Relaxed structures: Fm-3m Au(111) on P63/mmc Zn(0001)

7 cells of Au(111) on 9 of Zn(0001), with [3-1-2] along [11-20]; the film is strained by +2.5% and +2.5% in the plane and −3.3% along its normal. The learned potential PET-MAD placed the film on the substrate, for up to three pairs of terminations. DFT then relaxed up to 6 Å on each side of the interface, with the rest of the substrate held and the rest of the film rigid, and the same atoms of each slab alone.

The interface (Au35Zn45), relaxed in r2SCAN+rVV10:
80
Lattice="7.8833 0 0 -3.9416 6.8271 0 0 0 34.56" pbc="T T F"
Zn 1.306 0.759 6.901
Zn 3.934 0.759 6.901
Zn 6.561 0.759 6.901
Zn -0.008 3.034 6.901
Zn 2.62 3.034 6.901
Zn 5.248 3.034 6.901
Zn -1.322 5.31 6.901
Zn 1.306 5.31 6.901
Zn 3.934 5.31 6.901
Zn -0.005 1.516 9.278
Zn 2.623 1.516 9.278
Zn 5.25 1.516 9.278
Zn -1.319 3.792 9.278
Zn 1.309 3.792 9.278
Zn 3.937 3.792 9.278
Zn -2.633 6.068 9.278
Zn -0.005 6.068 9.278
Zn 2.623 6.068 9.278
Zn 1.314 0.759 11.575
Zn 3.942 0.759 11.575
Zn 6.569 0.759 11.575
Zn 0 3.034 11.575
Zn 2.628 3.034 11.575
Zn 5.255 3.034 11.575
Zn -1.314 5.31 11.575
Zn 1.314 5.31 11.575
Zn 3.942 5.31 11.575
Zn -0.013 1.529 13.791
Zn 2.65 1.523 13.793
Zn -2.626 6.047 13.793
Zn 5.26 1.52 13.869
Zn -1.316 3.789 13.867
Zn 1.317 3.796 13.864
Zn 3.951 3.788 13.877
Zn 0.01 6.065 13.859
Zn 2.628 6.066 13.863
Zn 1.314 0.758 15.894
Zn 3.936 0.73 16.115
Zn 6.582 0.805 16.101
Zn 0.031 3.046 16.114
Zn 2.663 3.003 16.105
Zn -1.358 5.296 16.1
Zn 3.92 5.329 16.119
Zn 5.257 3.034 16.235
Zn 1.316 5.311 16.219
Au 3.913 2.063 18.401
Au -1.103 2.353 18.397
Au 1.497 3.651 18.367
Au 5.089 4.689 18.4
Au -0.212 5.989 18.364
Au 2.669 6.294 18.366
Au 1.319 0.762 18.474
Au 4.746 0.159 20.725
Au 5.261 3.044 20.743
Au 0.129 4.045 20.727
Au 3.01 4.925 20.73
Au -0.388 1.027 20.767
Au 2.393 2.108 20.767
Au -2.003 5.987 20.767
Au 3.005 0.441 23.031
Au 5.821 1.417 23.031
Au 0.753 2.392 23.031
Au 3.568 3.367 23.031
Au -1.5 4.343 23.031
Au 1.316 5.318 23.031
Au 4.131 6.293 23.031
Au 1.32 0.765 25.318
Au 4.135 1.74 25.318
Au -0.932 2.716 25.318
Au 1.883 3.691 25.318
Au 4.698 4.666 25.318
Au -0.369 5.642 25.318
Au 2.446 6.617 25.318
Au 4.699 0.116 27.655
Au -0.369 1.091 27.655
Au 2.447 2.067 27.655
Au 5.262 3.042 27.655
Au 0.194 4.017 27.655
Au 3.01 4.993 27.655
Au -2.058 5.968 27.655

The strained slab of Fm-3m Au(111) alone (Au35), relaxed in r2SCAN+rVV10:
35
Lattice="7.8833 0 0 -3.9416 6.8271 0 0 0 22.4" pbc="T T F"
Au 1.327 0.774 6.622
Au 4.143 1.75 6.622
Au -0.925 2.725 6.622
Au 1.89 3.7 6.622
Au 4.706 4.676 6.622
Au -0.362 5.651 6.622
Au 2.453 6.626 6.622
Au 4.701 0.122 8.924
Au -0.366 1.098 8.924
Au 2.449 2.073 8.924
Au 5.264 3.048 8.924
Au 0.197 4.023 8.924
Au 3.012 4.999 8.924
Au -2.056 5.974 8.924
Au 3.007 0.445 11.199
Au 5.823 1.42 11.199
Au 0.755 2.395 11.199
Au 3.57 3.37 11.199
Au -1.498 4.346 11.199
Au 1.318 5.321 11.199
Au 4.133 6.296 11.199
Au 1.322 0.768 13.486
Au 4.137 1.744 13.486
Au -0.931 2.719 13.486
Au 1.885 3.694 13.486
Au 4.7 4.67 13.486
Au -0.367 5.645 13.486
Au 2.448 6.62 13.486
Au 4.701 0.119 15.823
Au -0.367 1.095 15.823
Au 2.449 2.07 15.823
Au 5.264 3.045 15.823
Au 0.196 4.02 15.823
Au 3.012 4.996 15.823
Au -2.056 5.971 15.823
